Relaxed structures from a DFT study of the Al vacancy on Al/Sc-terminated C15 Al2Sc(110)

They can include metastable forms and reference structures, such as a clean host or a free molecule. Learned potentials proposed many of the starting structures, and made any amorphous part.

A slab (Al63Sc32), relaxed in r2SCAN with the first 32 atoms held:
95
Lattice="10.6872 -7.557 0 10.6872 7.557 0 0 0 24" pbc="T T F"
Al 5.344 -2.834 6.5
Al 10.687 -2.834 6.5
Al 16.031 -2.834 6.5
Al 2.672 0.945 6.5
Al 8.015 0.945 6.5
Al 13.359 0.945 6.5
Al 18.703 0.945 6.5
Al 10.687 4.723 6.5
Sc 10.687 -5.668 7.836
Sc 8.015 -3.779 7.836
Sc 13.359 -3.779 7.836
Al 1.336 -0.945 7.836
Al 4.008 -0.945 7.836
Al 6.679 -0.945 7.836
Al 9.351 -0.945 7.836
Al 12.023 -0.945 7.836
Al 14.695 -0.945 7.836
Al 17.367 -0.945 7.836
Sc 5.344 1.889 7.836
Sc 10.687 1.889 7.836
Sc 16.031 1.889 7.836
Sc 8.015 3.779 7.836
Sc 13.359 3.779 7.836
Al 9.351 6.612 7.836
Al 5.344 -2.834 9.172
Al 10.687 -2.834 9.172
Al 16.031 -2.834 9.172
Al 2.672 0.945 9.172
Al 8.015 0.945 9.172
Al 13.359 0.945 9.172
Al 18.703 0.945 9.172
Al 10.687 4.723 9.172
Sc 10.692 -7.547 10.548
Al 9.338 -4.722 10.51
Al 12.019 -4.728 10.517
Sc 8.011 -1.905 10.544
Sc 13.359 -1.897 10.532
Sc 5.34 0.01 10.548
Sc 10.689 0.013 10.542
Sc 16.029 0.013 10.542
Al 4.011 2.829 10.517
Al 6.693 2.835 10.51
Al 9.364 2.837 10.526
Al 12.027 2.837 10.526
Al 14.691 2.837 10.526
Al 17.354 2.837 10.526
Sc 8.02 5.652 10.544
Sc 13.359 5.652 10.548
Al 5.306 -2.813 11.877
Al 10.682 -2.844 11.852
Al 16.036 -2.843 11.851
Al 8.039 0.936 11.855
Al 13.359 0.944 11.866
Al 18.68 0.936 11.855
Al 2.671 0.962 11.884
Al 10.725 4.744 11.877
Sc 10.598 -5.679 13.119
Sc 13.359 -3.75 13.118
Sc 5.432 1.878 13.118
Sc 7.993 -3.791 13.155
Al 6.689 -0.958 13.186
Al 9.36 -0.968 13.185
Al 12.024 -0.96 13.181
Al 14.694 -0.959 13.181
Al 17.358 -0.967 13.185
Sc 10.699 1.88 13.174
Sc 16.019 1.88 13.174
Sc 8.037 3.766 13.155
Sc 13.359 3.777 13.183
Al 9.342 6.599 13.187
Al 1.349 -0.864 13.28
Al 3.993 -0.864 13.279
Al 5.336 -2.768 14.692
Al 10.696 -2.819 14.675
Al 16.024 -2.817 14.675
Al 8.045 0.864 14.674
Al 13.359 0.854 14.697
Al 18.673 0.864 14.674
Al 10.695 4.789 14.691
Al 12.071 -4.999 15.575
Sc 13.36 -2.042 15.631
Al 3.965 2.564 15.576
Sc 8.036 -2.005 15.656
Sc 5.44 0.048 15.691
Sc 10.7 0.047 15.663
Sc 16.017 0.048 15.663
Sc 21.275 0.046 15.693
Sc 7.995 5.552 15.657
Sc 13.359 5.567 15.708
Al 9.356 -4.757 15.846
Al 6.676 2.801 15.846
Al 9.356 2.824 15.846
Al 17.362 2.825 15.846
Al 12.026 2.832 15.857
Al 14.692 2.832 15.856
